Relaxed crystal structures

BaPtAl3 (I4mm), relaxed in r2SCAN:
{"group": "I4mm", "cell": {"a": 4.477, "c": 11.047}, "sites": [["Ba", "2a", 0, 0, 0], ["Pt", "2a", 0, 0, 0.6332], ["Al", "2a", 0, 0, 0.3972], ["Al", "4b", 0, 0.5, 0.2461]]}

Li2PtAl2 (R-3m), relaxed in r2SCAN:
{"group": "R-3m", "cell": {"a": 4.262, "c": 13.635}, "sites": [["Pt", "3a", 0, 0, 0], ["Li", "6c", 0, 0, 0.193], ["Al", "6c", 0, 0, 0.389]]}

Li2IrAl2 (R-3m), relaxed in r2SCAN:
{"group": "R-3m", "cell": {"a": 4.218, "c": 13.955}, "sites": [["Ir", "3a", 0, 0, 0], ["Li", "6c", 0, 0, 0.1931], ["Al", "6c", 0, 0, 0.3825]]}

Li2PtAl2 (R-3m), relaxed in PBEsol:
{"group": "R-3m", "cell": {"a": 4.249, "c": 13.576}, "sites": [["Pt", "3a", 0, 0, 0], ["Li", "6c", 0, 0, 0.1936], ["Al", "6c", 0, 0, 0.3907]]}

Li3PtAl (R3m), relaxed in r2SCAN:
{"group": "R3m", "cell": {"a": 4.243, "c": 14.119}, "sites": [["Pt", "3a", 0, 0, 0], ["Li", "3a", 0, 0, 0.184], ["Al", "3a", 0, 0, 0.3691], ["Li", "3a", 0, 0, 0.5926], ["Li", "3a", 0, 0, 0.7892]]}

BaPtAl (P-6m2), relaxed in r2SCAN:
{"group": "P-6m2", "cell": {"a": 4.292, "c": 5.173}, "sites": [["Ba", "1a", 0, 0, 0], ["Pt", "1d", "1/3", "2/3", 0.5], ["Al", "1f", "2/3", "1/3", 0.5]]}

Na2PtAl2 (R-3m), relaxed in r2SCAN:
{"group": "R-3m", "cell": {"a": 4.39, "c": 16.297}, "sites": [["Pt", "3a", 0, 0, 0], ["Na", "6c", 0, 0, 0.1897], ["Al", "6c", 0, 0, 0.3692]]}

Li2PtAl2 (P-3m1), relaxed in r2SCAN:
{"group": "P-3m1", "cell": {"a": 4.215, "c": 5.877}, "sites": [["Pt", "1a", 0, 0, 0], ["Al", "2d", "1/3", "2/3", 0.1171], ["Li", "2d", "1/3", "2/3", 0.6518]]}

Li2PtAl2 (I4/mmm), relaxed in r2SCAN:
{"group": "I4/mmm", "cell": {"a": 3.139, "c": 15.564}, "sites": [["Pt", "2a", 0, 0, 0], ["Al", "4e", 0, 0, 0.4079], ["Li", "4e", 0, 0, 0.1973]]}
